Relaxed crystal structures

AgI (P4/nmm), relaxed in HSE06+D3:
{"group": "P4/nmm", "origin": 2, "cell": {"a": 4.476, "c": 5.85}, "sites": [["Ag", "2a", 0.75, 0.25, 0], ["I", "2c", 0.25, 0.25, 0.3043]]}

BeTe (P4/nmm), relaxed in HSE06+D3:
{"group": "P4/nmm", "origin": 2, "cell": {"a": 3.831, "c": 5.908}, "sites": [["Be", "2a", 0.75, 0.25, 0], ["Te", "2c", 0.25, 0.25, 0.2569]]}

MgTe (P4/nmm), relaxed in HSE06+D3:
{"group": "P4/nmm", "origin": 2, "cell": {"a": 4.827, "c": 4.67}, "sites": [["Mg", "2a", 0.75, 0.25, 0], ["Te", "2c", 0.25, 0.25, 0.3071]]}

AuI (P4/nmm), relaxed in HSE06+D3:
{"group": "P4/nmm", "origin": 2, "cell": {"a": 4.159, "c": 6.395}, "sites": [["Au", "2a", 0.75, 0.25, 0], ["I", "2c", 0.25, 0.25, 0.3108]]}

ZnSe (P4/nmm), relaxed in HSE06+D3:
{"group": "P4/nmm", "origin": 2, "cell": {"a": 4.089, "c": 5.013}, "sites": [["Zn", "2a", 0.75, 0.25, 0], ["Se", "2c", 0.25, 0.25, 0.2858]]}

LiI (P4/nmm), relaxed in HSE06+D3:
{"group": "P4/nmm", "origin": 2, "cell": {"a": 4.799, "c": 4.882}, "sites": [["Li", "2a", 0.75, 0.25, 0], ["I", "2c", 0.25, 0.25, 0.2688]]}
